Relaxed surfaces of Zr5B8InBi (P3m1)

Miller indices refer to the conventional cell with roughly a = 3.2 Å, c = 22.4 Å. A slab's termination, or an adsorbate's site, needn't be the most stable one. Unless it was free, the lattice is the bulk crystal's, which may come from another functional.

A (0001) slab (8 B, 1 Bi, 1 In and 5 Zr atoms), relaxed in r2SCAN+rVV10 with the first 11 atoms held:
15
Lattice="3.1989 0 0 -1.5994 2.7703 0 0 0 34.0549" pbc="T T F"
B 1.599 0.923 11.773
B 0 1.847 11.777
Zr 0 0 13.543
B 1.599 0.923 15.305
B 0 1.847 15.302
Zr 0 0 17.066
B 1.599 0.923 18.832
B 0 1.847 18.828
Zr 0 0 20.593
B 1.599 0.923 22.368
B 0 1.847 22.359
Bi 0 1.847 7.495
Zr 0 0 10.071
Zr 0 0 24.05
In 0 1.847 26.583

A (11-20) slab (56 B, 7 Bi, 7 In and 35 Zr atoms), relaxed in r2SCAN+rVV10:
105
Lattice="5.5406 0 0 0 22.3792 0 0 0 24.5966" pbc="T T F"
Bi 4.605 12.961 6.834
Zr 2.815 15.634 7.347
Zr 2.78 6.769 7.404
Zr 2.782 3.494 7.506
In 4.424 9.734 7.517
Zr 2.781 18.861 7.498
Zr 2.777 22.358 7.495
B 0.863 1.763 7.649
B 0.893 5.31 7.594
B 4.654 5.297 7.605
B 0.91 17.083 7.572
B 4.669 17.102 7.58
B 0.867 20.602 7.65
B 4.689 20.604 7.649
B 4.69 1.759 7.653
Bi 1.867 12.831 8.434
In 1.753 9.509 8.95
Zr -0.001 15.346 8.981
B 1.867 1.745 9.11
B 3.684 1.745 9.112
Zr 0.004 3.542 9.099
B 1.857 5.279 9.11
B 3.685 5.291 9.12
Zr 5.524 7.016 9.054
B 1.86 17.073 9.1
B 3.695 17.064 9.109
Zr 0.008 18.817 9.106
B 1.867 20.604 9.114
B 3.688 20.603 9.114
Zr 0.006 22.365 9.121
Bi 4.636 12.75 10.532
B 0.933 1.762 10.721
B 4.616 1.762 10.721
Zr 2.772 3.542 10.717
B 0.926 5.343 10.708
B 4.614 5.338 10.71
Zr 2.774 7.033 10.677
In 4.601 9.577 10.694
Zr 2.771 15.306 10.65
B 0.927 16.99 10.699
B 4.617 17.003 10.701
Zr 2.775 18.8 10.717
B 0.935 20.585 10.723
B 4.617 20.587 10.722
Zr 2.775 22.365 10.715
B 1.846 1.76 12.298
B 3.703 1.759 12.298
Zr 0.003 3.556 12.298
B 1.845 5.337 12.298
B 3.697 5.345 12.298
Zr 0.013 7.055 12.298
In 1.838 9.558 12.298
Bi 1.887 12.756 12.298
Zr 0.003 15.286 12.298
B 1.849 16.993 12.298
B 3.695 16.986 12.298
Zr 0.003 18.78 12.298
B 1.848 20.586 12.298
B 3.703 20.586 12.298
Zr 0.004 22.363 12.298
B 0.933 1.762 13.876
B 4.616 1.762 13.876
Zr 2.772 3.542 13.88
B 0.926 5.343 13.888
B 4.614 5.338 13.887
Zr 2.774 7.033 13.92
In 4.601 9.577 13.903
Zr 2.771 15.306 13.946
B 0.927 16.99 13.897
B 4.617 17.003 13.896
Zr 2.775 18.8 13.879
B 0.935 20.585 13.874
B 4.617 20.587 13.875
Zr 2.775 22.365 13.882
Bi 4.636 12.75 14.065
B 1.867 1.745 15.487
B 3.684 1.745 15.485
Zr 0.004 3.542 15.497
B 1.857 5.279 15.487
B 3.685 5.291 15.477
Zr 5.524 7.016 15.542
B 1.86 17.073 15.497
B 3.695 17.064 15.488
Zr 0.008 18.817 15.49
B 1.867 20.604 15.483
B 3.688 20.603 15.482
Zr 0.006 22.365 15.476
In 1.753 9.509 15.646
Zr -0.001 15.346 15.615
Bi 1.867 12.831 16.163
B 0.863 1.763 16.947
B 4.69 1.759 16.944
B 0.867 20.602 16.947
B 4.689 20.604 16.947
B 0.893 5.31 17.003
B 4.654 5.297 16.991
B 0.91 17.083 17.024
B 4.669 17.102 17.017
Zr 2.782 3.494 17.09
In 4.424 9.734 17.08
Zr 2.781 18.861 17.099
Zr 2.777 22.358 17.101
Zr 2.78 6.769 17.193
Zr 2.815 15.634 17.25
Bi 4.605 12.961 17.762

A (11-21) slab (56 B, 7 Bi, 7 In and 35 Zr atoms), relaxed in r2SCAN+rVV10 with the first 41 atoms held:
105
Lattice="5.5406 0 0 2.7703 22.4363 0 0 0 25.9306" pbc="T T F"
B 3.694 16.813 10.995
B 7.387 16.817 10.996
Zr 5.541 18.579 11.122
B 3.694 20.336 11.247
B 7.387 20.334 11.247
Zr 5.541 22.092 11.373
B 0.923 1.417 11.499
B 4.617 1.414 11.498
Zr 2.77 3.174 11.624
B 4.617 4.936 11.75
B 0.923 4.945 11.751
Zr 2.77 6.624 11.871
In 4.617 9.121 12.049
Bi 4.617 12.437 12.286
Zr 2.77 15.005 12.47
B 4.617 16.703 12.591
B 6.464 16.699 12.591
Zr 2.77 18.465 12.717
B 4.617 20.22 12.842
B 6.464 20.222 12.842
Zr 2.77 21.978 12.968
B 1.847 1.3 13.094
B 3.694 1.303 13.094
Zr 5.541 3.06 13.219
B 1.847 4.822 13.345
B 3.694 4.831 13.346
Zr 5.541 6.51 13.466
In 1.847 9.007 13.644
Bi 1.847 12.323 13.881
Zr 5.541 14.891 14.065
B 3.694 16.585 14.186
B 7.387 16.589 14.186
Zr 5.541 18.351 14.312
B 3.694 20.108 14.438
B 7.387 20.106 14.438
Zr 5.541 21.864 14.563
B 0.923 1.189 14.689
B 4.617 1.186 14.689
Zr 2.77 2.946 14.815
B 0.923 4.717 14.941
B 4.617 4.708 14.941
Bi 1.822 13.245 6.885
Zr 5.587 15.698 7.539
B 3.667 17.129 7.869
B 7.432 17.151 7.89
Zr 5.547 18.877 7.902
Zr 5.545 22.324 8.147
B 3.636 20.585 8.181
B 7.45 20.587 8.179
B 0.862 1.638 8.432
B 4.683 1.638 8.434
Zr 2.777 3.365 8.415
Bi 4.625 12.804 8.401
B 0.892 5.153 8.647
Zr 2.768 6.626 8.559
B 4.651 5.148 8.651
In 4.374 9.396 8.944
Zr 2.776 15.295 9.149
B 4.627 16.992 9.393
B 6.463 16.98 9.405
Zr 2.773 18.72 9.524
B 4.631 20.475 9.648
B 6.454 20.473 9.649
Zr 2.772 22.215 9.784
B 1.863 1.515 9.894
B 3.68 1.516 9.896
Zr 5.542 3.292 10.012
B 1.857 5.014 10.155
B 3.682 5.027 10.163
Zr 5.532 6.729 10.234
In 1.745 9.254 10.345
Bi 1.8 12.561 10.407
Zr 5.531 15.128 10.824
Zr 2.779 6.416 15.114
In 4.579 8.979 15.181
Zr 2.76 14.774 15.75
B 4.625 16.508 15.782
B 6.458 16.497 15.773
Zr 2.773 18.236 15.916
B 4.632 20.006 16.041
B 6.453 20.006 16.04
Bi 4.609 12.245 16.05
Zr 2.771 21.748 16.155
B 1.862 1.048 16.288
B 3.681 1.049 16.287
Zr 5.542 2.82 16.421
B 1.859 4.545 16.532
B 3.687 4.553 16.533
Zr 5.552 6.249 16.691
In 1.608 9.006 17.005
B 3.67 16.385 17.302
B 7.434 16.404 17.297
Zr 5.575 14.928 17.411
Zr 5.547 18.153 17.526
B 3.634 19.893 17.506
B 7.451 19.897 17.507
Bi 1.754 12.223 17.676
B 0.862 0.958 17.755
B 4.679 0.959 17.757
Zr 5.543 21.625 17.786
Zr 2.775 2.651 18.019
B 0.888 4.447 18.037
B 4.656 4.458 18.047
In 4.221 8.51 18.178
Zr 2.761 5.874 18.367

A (11-24) slab (56 B, 7 Bi, 7 In and 35 Zr atoms), relaxed in r2SCAN+rVV10 with the first 59 atoms held:
105
Lattice="5.5406 0 0 0 23.2757 0 0 0 29.4645" pbc="T T F"
B 3.694 15.547 11.75
B 1.847 15.551 11.751
Zr 0 4.957 12.05
Bi 4.617 10.999 12.113
Zr 0 17.249 12.237
B 0.923 22.774 12.152
B 4.617 22.77 12.151
Zr 2.77 1.191 12.637
In 1.847 7.363 12.738
B 1.847 18.941 12.72
B 3.694 18.943 12.721
Zr 2.77 13.475 12.821
B 0.923 2.898 13.125
B 4.617 2.889 13.122
Zr 0 20.636 13.205
B 0.923 15.107 13.288
B 4.617 15.111 13.289
Zr 2.77 4.517 13.587
Bi 1.847 10.56 13.651
B 1.847 22.33 13.689
B 3.694 22.334 13.69
Zr 2.77 16.81 13.775
Zr 0 0.752 14.174
In 4.617 6.924 14.275
B 0.923 18.504 14.259
B 4.617 18.501 14.258
Zr 0 13.035 14.359
B 1.847 2.45 14.66
B 3.694 2.458 14.662
Zr 2.77 20.196 14.743
B 1.847 14.672 14.827
B 3.694 14.668 14.826
Zr 0 4.077 15.125
Bi 4.617 10.12 15.189
B 0.923 21.894 15.228
B 4.617 21.891 15.227
Zr 0 16.37 15.312
Zr 2.77 0.312 15.712
In 1.847 6.484 15.813
B 1.847 18.062 15.796
B 3.694 18.064 15.797
Zr 2.77 12.596 15.897
B 0.923 2.019 16.2
B 4.617 2.01 16.198
Zr 0 19.757 16.281
B 0.923 14.228 16.364
B 4.617 14.232 16.365
Zr 2.77 3.638 16.663
Bi 1.847 9.68 16.727
B 1.847 21.451 16.765
B 3.694 21.455 16.766
Zr 2.77 15.93 16.85
B 0.923 17.624 17.334
B 4.617 17.622 17.334
Zr 0 23.148 17.25
In 4.617 6.045 17.351
Zr 0 12.156 17.435
B 1.847 1.57 17.735
B 3.694 1.579 17.738
Bi 1.874 12.928 7.097
Zr 0.032 15.231 8.123
Bi 4.69 12.252 8.504
B 3.668 16.55 8.751
B 1.887 16.559 8.788
Zr 0.009 18.238 9.152
Zr 2.775 14.501 9.631
B 1.909 19.839 9.775
B 3.64 19.833 9.771
Zr 0.001 21.547 10.103
B 0.918 16.059 10.225
B 4.628 16.079 10.218
Bi 1.839 11.531 10.304
Zr 2.773 17.733 10.707
B 1.913 23.194 10.743
B 3.635 23.195 10.737
Zr 0.002 1.652 11.087
Zr 0.004 13.957 11.244
B 0.914 19.422 11.191
B 4.632 19.421 11.189
B 1.892 3.346 11.705
B 3.667 3.357 11.694
Zr 2.772 21.093 11.678
B 3.66 13.745 17.802
B 1.878 13.761 17.786
Zr 2.77 19.306 17.818
Zr 0.004 3.161 18.233
B 0.909 20.979 18.302
B 4.631 20.977 18.301
Zr 0.001 15.443 18.393
B 3.633 17.204 18.749
In 1.848 5.649 18.81
B 1.908 17.207 18.751
Zr 2.769 22.684 18.798
B 0.908 1.075 19.259
B 4.624 1.068 19.259
Zr 0.001 18.84 19.38
B 1.909 20.586 19.72
B 3.633 20.586 19.72
Zr 2.758 2.675 19.774
Zr 5.538 22.188 20.325
In 4.416 5.154 20.513
B 1.874 0.659 20.721
B 3.657 0.662 20.731
Zr 5.529 2.005 21.312
In 1.47 4.73 21.621

A (11-25) slab (56 B, 7 Bi, 7 In and 35 Zr atoms), relaxed in r2SCAN+rVV10 with the first 67 atoms held:
105
Lattice="5.5406 0 0 2.7703 23.7652 0 0 0 30.4491" pbc="T T F"
Zr 2.77 0.628 11.906
Bi 4.617 10.45 12.018
B 1.847 15.015 11.952
B 3.694 15.012 11.95
Zr 2.77 20.534 12.225
B 0.923 2.3 12.503
B 4.617 2.292 12.5
Zr 5.541 16.679 12.546
B 4.617 22.193 12.818
B 6.464 22.197 12.819
Zr 2.77 12.875 12.885
Zr 2.77 3.886 13.07
B 3.694 18.338 13.139
B 7.387 18.335 13.138
Zr 5.541 0.09 13.412
Bi 1.847 9.912 13.525
B 4.617 14.477 13.458
B 6.464 14.473 13.456
Zr 5.541 19.996 13.731
In 4.617 6.243 13.912
B 1.847 1.753 14.006
B 3.694 1.762 14.009
Zr 2.77 16.141 14.052
B 3.694 21.659 14.325
B 7.387 21.655 14.324
Zr 5.541 12.336 14.391
Zr 5.541 3.348 14.576
B 4.617 17.797 14.644
B 6.464 17.8 14.645
Zr 5.541 23.317 14.918
Bi 4.617 9.373 15.031
B 1.847 13.939 14.964
B 3.694 13.935 14.962
Zr 2.77 19.457 15.237
In 1.847 5.705 15.418
B 0.923 1.224 15.516
B 4.617 1.215 15.512
Zr 5.541 15.602 15.558
B 4.617 21.117 15.83
B 6.464 21.12 15.832
Zr 2.77 11.798 15.897
Zr 2.77 2.809 16.082
B 3.694 17.261 16.151
B 7.387 17.259 16.15
Zr 2.77 22.779 16.424
Bi 1.847 8.835 16.537
B 4.617 13.401 16.47
B 6.464 13.397 16.469
Zr 5.541 18.919 16.743
In 4.617 5.167 16.924
B 1.847 0.677 17.019
B 3.694 0.686 17.022
Zr 2.77 15.064 17.064
B 3.694 20.582 17.338
B 7.387 20.579 17.337
Zr 5.541 11.26 17.403
Zr 5.541 2.271 17.588
B 4.617 16.721 17.656
B 6.464 16.723 17.657
Zr 5.541 22.241 17.93
B 1.847 12.863 17.976
B 3.694 12.859 17.975
Zr 2.77 18.381 18.25
In 1.847 4.628 18.431
B 0.923 0.147 18.528
B 4.617 0.139 18.525
Zr 5.541 14.526 18.571
Bi 1.878 12.683 7.152
Zr 5.573 14.93 8.309
Bi 4.693 11.929 8.511
B 3.669 16.205 9.02
B 7.428 16.21 9.059
Zr 5.55 17.865 9.528
Zr 2.778 14.106 9.769
B 3.642 19.41 10.246
Bi 1.841 11.1 10.255
B 7.446 19.416 10.25
B 4.629 15.642 10.454
B 6.459 15.621 10.461
Zr 5.54 21.093 10.691
Zr 2.773 17.257 11.05
Zr 5.545 13.459 11.343
B 3.631 22.695 11.436
B 7.459 22.694 11.442
B 4.632 18.908 11.64
B 6.454 18.91 11.642
B 4.631 20.012 18.839
B 6.449 20.013 18.84
B 1.91 16.233 19.043
B 3.63 16.228 19.043
Zr 2.774 1.697 19.122
Zr 2.769 21.682 19.444
In 4.598 4.152 19.839
Zr 5.542 17.816 19.78
B 4.623 23.306 20.014
B 6.447 23.313 20.014
B 3.634 19.53 20.232
B 7.449 19.531 20.232
Zr 5.527 1.116 20.625
Zr 5.537 21.087 20.939
B 7.415 22.81 21.445
In 1.629 3.545 21.527
B 3.656 22.809 21.457
Zr 2.756 0.345 22.123
In 4.228 3.054 22.586

A (11-23) slab (56 B, 7 Bi, 7 In and 35 Zr atoms), relaxed in r2SCAN+rVV10 with the first 47 atoms held:
105
Lattice="5.5406 0 0 2.7703 22.8878 0 0 0 28.3781" pbc="T T F"
Zr 5.541 2.106 11.809
Zr 5.541 17.765 11.895
B 1.847 3.832 12.179
B 3.694 3.841 12.181
Bi 4.617 11.521 12.192
B 3.694 19.488 12.264
B 7.387 19.485 12.264
Zr 5.541 5.488 12.534
Zr 5.541 21.209 12.633
Zr 2.77 14.039 12.732
B 0.923 0.048 13.003
B 4.617 0.045 13.003
In 1.847 7.935 13.059
B 4.617 15.703 13.088
B 6.464 15.699 13.087
Zr 2.77 1.77 13.373
Zr 2.77 17.43 13.459
B 0.923 3.506 13.745
B 4.617 3.497 13.743
Bi 1.847 11.186 13.756
B 4.617 19.15 13.827
B 6.464 19.152 13.828
Zr 2.77 5.152 14.098
Zr 2.77 20.874 14.197
Zr 5.541 13.704 14.295
In 4.617 7.6 14.623
B 4.617 22.597 14.566
B 6.464 22.601 14.567
B 3.694 15.363 14.651
B 7.387 15.367 14.652
Zr 5.541 1.435 14.936
Zr 5.541 17.095 15.022
B 1.847 3.162 15.307
B 3.694 3.171 15.309
Bi 4.617 10.85 15.319
B 3.694 18.817 15.392
B 7.387 18.815 15.391
Zr 5.541 4.817 15.662
Zr 5.541 20.539 15.761
Zr 2.77 13.368 15.859
B 3.694 22.265 16.131
B 7.387 22.262 16.13
In 1.847 7.265 16.186
B 4.617 15.032 16.216
B 6.464 15.028 16.215
Zr 2.77 1.1 16.5
Zr 2.77 16.759 16.586
Bi 1.881 13.064 7.08
Zr 5.574 15.467 7.928
Bi 4.694 12.523 8.507
B 3.671 16.831 8.46
B 7.43 16.842 8.498
Zr 5.549 18.542 8.748
B 3.64 20.177 9.26
B 7.451 20.182 9.264
Zr 2.777 14.847 9.478
Zr 5.542 21.9 9.473
B 0.864 0.705 9.999
B 4.683 0.702 10.004
B 6.459 16.444 9.965
B 4.63 16.462 9.957
Zr 2.776 2.418 10.228
Bi 1.849 11.925 10.314
Zr 2.773 18.143 10.334
B 0.886 4.158 10.71
B 4.66 4.154 10.714
B 4.632 19.858 10.704
B 6.455 19.858 10.705
Zr 2.77 5.637 10.832
Zr 5.547 14.412 11.12
Zr 2.772 21.559 11.083
B 1.862 0.375 11.431
B 3.68 0.375 11.432
B 3.696 16.036 11.509
B 7.386 16.05 11.519
In 4.434 8.252 11.599
B 0.923 2.826 16.867
B 4.611 2.817 16.866
B 4.631 18.484 16.965
B 6.451 18.485 16.965
Bi 1.633 10.507 17.161
Zr 2.77 4.45 17.265
Zr 2.771 20.195 17.322
Zr 5.576 13.222 17.557
In 4.614 6.936 17.686
B 1.893 14.707 17.681
B 3.66 14.693 17.692
B 4.631 21.894 17.694
B 6.449 21.896 17.694
Zr 5.539 0.737 18.076
Zr 5.543 16.423 18.162
B 1.852 2.422 18.424
B 3.676 2.433 18.423
B 3.633 18.162 18.397
B 7.45 18.166 18.397
Zr 5.528 4.057 18.83
Zr 5.541 19.841 18.917
B 3.632 21.596 19.136
B 7.448 21.595 19.138
In 1.653 6.568 19.407
Zr 2.769 0.344 19.631
B 0.885 2.115 19.915
B 4.643 2.112 19.91
Zr 2.758 3.488 20.416
In 4.237 6.227 20.551

A (11-21) slab (56 B, 7 Bi, 7 In and 35 Zr atoms), relaxed in r2SCAN+rVV10 with the first 41 atoms held:
105
Lattice="5.5406 0 0 2.7703 22.4363 0 0 0 25.984" pbc="T T F"
Zr 5.541 18.579 10.938
B 3.694 20.336 11.064
B 7.387 20.334 11.063
Zr 5.541 22.092 11.189
B 0.923 1.417 11.315
B 4.617 1.414 11.315
Zr 2.77 3.174 11.441
B 0.923 4.945 11.567
B 4.617 4.936 11.566
Zr 2.77 6.624 11.687
In 4.617 9.121 11.866
Bi 4.617 12.437 12.103
Zr 2.77 15.005 12.286
B 4.617 16.703 12.407
B 6.464 16.699 12.407
Zr 2.77 18.465 12.533
B 4.617 20.22 12.659
B 6.464 20.222 12.659
Zr 2.77 21.978 12.784
B 1.847 1.3 12.91
B 3.694 1.303 12.91
Zr 5.541 3.06 13.036
B 1.847 4.822 13.162
B 3.694 4.831 13.162
Zr 5.541 6.51 13.282
In 1.847 9.007 13.461
Bi 1.847 12.323 13.698
Zr 5.541 14.891 13.881
B 3.694 16.585 14.002
B 7.387 16.589 14.003
Zr 5.541 18.351 14.129
B 3.694 20.108 14.254
B 7.387 20.106 14.254
Zr 5.541 21.864 14.38
B 0.923 1.189 14.506
B 4.617 1.186 14.505
Zr 2.77 2.946 14.631
B 0.923 4.717 14.758
B 4.617 4.708 14.757
Zr 2.77 6.396 14.878
In 4.617 8.893 15.056
Zr 5.526 15.715 7.377
B 3.662 17.085 7.689
B 7.434 17.087 7.699
Zr 5.54 18.879 7.731
B 3.637 20.573 7.995
B 7.448 20.569 7.993
Zr 5.546 22.323 7.966
B 0.862 1.635 8.248
B 4.68 1.635 8.248
Zr 2.781 3.363 8.231
Bi 4.703 12.921 8.191
Zr 2.775 6.627 8.379
B 4.652 5.147 8.467
B 0.894 5.155 8.462
In 4.394 9.429 8.763
Zr 2.788 15.288 9.058
B 4.626 16.989 9.223
B 6.458 16.975 9.221
Zr 2.77 18.707 9.33
B 4.63 20.477 9.466
B 6.453 20.474 9.467
Zr 2.772 22.211 9.595
B 1.862 1.515 9.71
B 3.681 1.515 9.713
Zr 5.542 3.292 9.83
B 1.859 5.013 9.969
B 3.684 5.024 9.978
Zr 5.532 6.734 10.048
In 1.754 9.252 10.148
Bi 1.832 12.552 10.079
Zr 5.524 15.115 10.639
B 3.695 16.805 10.809
B 7.379 16.813 10.811
Bi 4.688 12.213 15.628
Zr 2.746 14.774 15.554
B 4.62 16.495 15.599
B 6.45 16.481 15.598
Zr 2.769 18.225 15.746
B 4.631 20.006 15.861
B 6.451 20.006 15.86
Zr 2.771 21.752 15.979
B 1.862 1.059 16.109
B 3.681 1.06 16.108
Zr 5.544 2.84 16.247
B 1.86 4.565 16.35
B 3.688 4.578 16.339
Zr 5.536 6.301 16.514
In 1.797 8.825 16.743
B 3.663 16.368 17.121
B 7.415 16.385 17.12
Zr 5.54 14.888 17.261
Zr 5.542 18.146 17.347
B 3.633 19.892 17.323
B 7.451 19.891 17.324
Bi 1.948 12.082 17.381
B 0.865 0.971 17.574
B 4.682 0.969 17.573
Zr 5.541 21.633 17.603
Zr 2.78 2.685 17.835
B 0.898 4.508 17.863
B 4.657 4.496 17.85
Zr 2.787 5.959 18.135
In 4.494 8.883 18.219
Bi 4.718 11.957 18.852

A (11-22) slab (56 B, 7 Bi, 7 In and 35 Zr atoms), relaxed in r2SCAN+rVV10 with the first 41 atoms held:
105
Lattice="5.5406 0 0 0 22.6067 0 0 0 27.1963" pbc="T T F"
Zr 2.77 6.235 11.425
Zr 0 18.212 11.522
In 4.617 8.713 11.78
B 1.847 19.954 11.771
B 3.694 19.956 11.771
Zr 0 21.699 12.02
B 1.847 0.837 12.27
B 3.694 0.841 12.27
Bi 4.617 12.004 12.25
Zr 0 2.584 12.519
Zr 2.77 14.553 12.614
B 1.847 4.333 12.769
B 3.694 4.342 12.771
B 0.923 16.234 12.855
B 4.617 16.238 12.855
Zr 0 6.009 13.009
Zr 2.77 17.986 13.105
In 1.847 8.487 13.363
B 0.923 19.73 13.354
B 4.617 19.728 13.354
Zr 2.77 21.473 13.604
Bi 1.847 11.777 13.833
B 0.923 0.615 13.853
B 4.617 0.611 13.853
Zr 2.77 2.358 14.103
Zr 0 14.327 14.198
B 0.923 4.115 14.354
B 4.617 4.106 14.353
B 1.847 16.011 14.439
B 3.694 16.007 14.438
Zr 2.77 5.782 14.592
Zr 0 17.76 14.688
In 4.617 8.26 14.946
B 1.847 19.501 14.937
B 3.694 19.504 14.938
Zr 0 21.247 15.187
B 1.847 0.385 15.436
B 3.694 0.388 15.437
Bi 4.617 11.551 15.417
Zr 0 2.132 15.686
Zr 2.77 14.1 15.781
Bi 1.857 13.174 7.029
Zr 0.032 15.622 7.736
B 1.887 17.04 8.195
B 3.667 17.022 8.165
Zr 0.008 18.754 8.331
Bi 4.67 12.71 8.493
B 1.911 20.434 8.729
B 3.639 20.429 8.728
Zr 0.002 22.164 8.82
B 1.914 1.283 9.231
B 3.635 1.286 9.226
Zr 0.008 3.01 9.335
Zr 2.779 15.12 9.32
B 1.888 4.779 9.707
B 3.663 4.786 9.701
Zr 0.007 6.262 9.729
B 0.919 16.753 9.692
B 4.63 16.769 9.684
Zr 2.773 18.474 9.938
B 0.914 20.214 10.189
B 4.632 20.214 10.189
In 1.675 8.95 10.297
Bi 1.839 12.239 10.298
Zr 2.773 21.939 10.446
B 0.911 1.056 10.679
B 4.633 1.055 10.677
Zr 2.773 2.821 10.922
Zr 5.54 14.798 10.983
B 0.916 4.539 11.198
B 4.63 4.527 11.189
B 1.844 16.469 11.265
B 3.697 16.457 11.26
B 1.839 3.88 15.931
B 3.7 3.888 15.93
B 0.916 15.803 16.007
B 4.626 15.811 16.014
Zr 0.014 5.557 16.215
Zr 2.772 17.521 16.285
In 1.824 8.248 16.501
B 0.911 19.282 16.531
B 4.632 19.282 16.531
Zr 2.771 21.013 16.771
B 0.909 0.13 17.02
B 4.631 0.131 17.022
Zr 2.769 1.89 17.28
Bi 1.649 11.348 17.296
B 0.906 3.609 17.508
B 4.622 3.601 17.509
Zr 0.034 14.075 17.476
B 3.662 15.546 17.509
B 1.887 15.561 17.502
Zr 2.755 5.278 17.785
Zr 0.005 17.31 17.867
B 1.91 19.063 17.983
B 3.634 19.06 17.982
In 4.448 7.766 18.235
Zr 0.001 20.774 18.382
B 1.908 22.544 18.479
B 3.63 22.548 18.479
Zr 0.005 1.607 18.859
B 1.876 3.397 19.009
B 3.648 3.403 19.01
Zr 5.528 4.798 19.433
In 1.495 7.495 19.43

A (11-22) slab (56 B, 7 Bi, 7 In and 35 Zr atoms), relaxed in r2SCAN+rVV10 with the first 41 atoms held:
105
Lattice="5.5406 0 0 0 22.6067 0 0 0 25.8536" pbc="T T F"
Zr 2.77 2.811 10.936
Zr 0 14.779 11.031
B 0.923 4.568 11.187
B 4.617 4.559 11.186
B 1.847 16.464 11.272
B 3.694 16.46 11.271
Zr 2.77 6.235 11.425
Zr 0 18.212 11.522
In 4.617 8.713 11.78
B 1.847 19.954 11.771
B 3.694 19.956 11.771
Zr 0 21.699 12.02
B 1.847 0.837 12.27
B 3.694 0.841 12.27
Bi 4.617 12.004 12.25
Zr 0 2.584 12.519
Zr 2.77 14.553 12.614
B 1.847 4.333 12.769
B 3.694 4.342 12.771
B 0.923 16.234 12.855
B 4.617 16.238 12.855
Zr 0 6.009 13.009
Zr 2.77 17.986 13.105
In 1.847 8.487 13.363
B 0.923 19.73 13.354
B 4.617 19.728 13.354
Zr 2.77 21.473 13.604
Bi 1.847 11.777 13.833
B 0.923 0.615 13.853
B 4.617 0.611 13.853
Zr 2.77 2.358 14.103
Zr 0 14.327 14.198
B 0.923 4.115 14.354
B 4.617 4.106 14.353
B 1.847 16.011 14.439
B 3.694 16.007 14.438
Zr 2.77 5.782 14.592
Zr 0 17.76 14.688
In 4.617 8.26 14.946
B 1.847 19.501 14.937
B 3.694 19.504 14.938
Bi 1.824 13.164 6.93
B 0.782 1.514 7.792
B 4.76 1.511 7.793
Zr 2.783 3.294 7.804
Zr 0.049 15.56 7.761
B 0.898 5.018 8.111
B 4.644 5.003 8.117
Zr 2.769 6.504 8.141
B 1.891 16.99 8.205
B 3.67 16.969 8.186
Zr 0.007 18.705 8.333
Bi 4.616 12.622 8.409
In 4.378 9.225 8.7
B 1.913 20.404 8.735
B 3.633 20.398 8.737
Zr 0.003 22.067 8.802
B 1.874 1.295 9.065
B 3.668 1.295 9.067
Zr 2.777 15.058 9.335
Zr 0.001 3.096 9.379
B 1.861 4.771 9.613
B 3.681 4.783 9.622
B 0.921 16.717 9.706
B 4.63 16.73 9.696
Zr 5.533 6.481 9.795
Zr 2.774 18.445 9.938
In 1.745 8.983 10.092
B 0.922 20.18 10.204
B 4.622 20.181 10.203
Bi 1.797 12.255 10.397
Zr 2.771 21.93 10.435
B 0.916 1.049 10.683
B 4.626 1.049 10.685
Zr 0.001 21.233 15.142
B 1.845 0.382 15.434
B 3.695 0.384 15.433
Zr 0 2.092 15.721
B 1.861 3.838 15.919
B 3.685 3.846 15.92
Zr 2.763 14.104 15.889
Bi 4.619 11.562 15.99
B 0.917 15.814 16.015
B 4.625 15.825 16.024
Zr 0.01 5.495 16.224
Zr 2.773 17.559 16.309
B 0.913 19.292 16.503
B 4.63 19.292 16.505
In 1.65 8.207 16.716
Zr 2.772 21.064 16.742
B 0.883 0.063 16.932
B 4.661 0.065 16.933
Zr 2.775 1.864 17.274
B 0.897 3.596 17.422
B 4.646 3.6 17.424
Zr 0.034 14.142 17.545
B 1.889 15.634 17.534
B 3.671 15.613 17.538
Bi 1.766 11.444 17.598
Zr 2.758 5.024 17.84
In 4.254 7.651 17.891
Zr 0.008 17.346 17.871
B 1.898 19.167 17.997
B 3.646 19.162 17.995
Zr 0.005 20.741 18.258
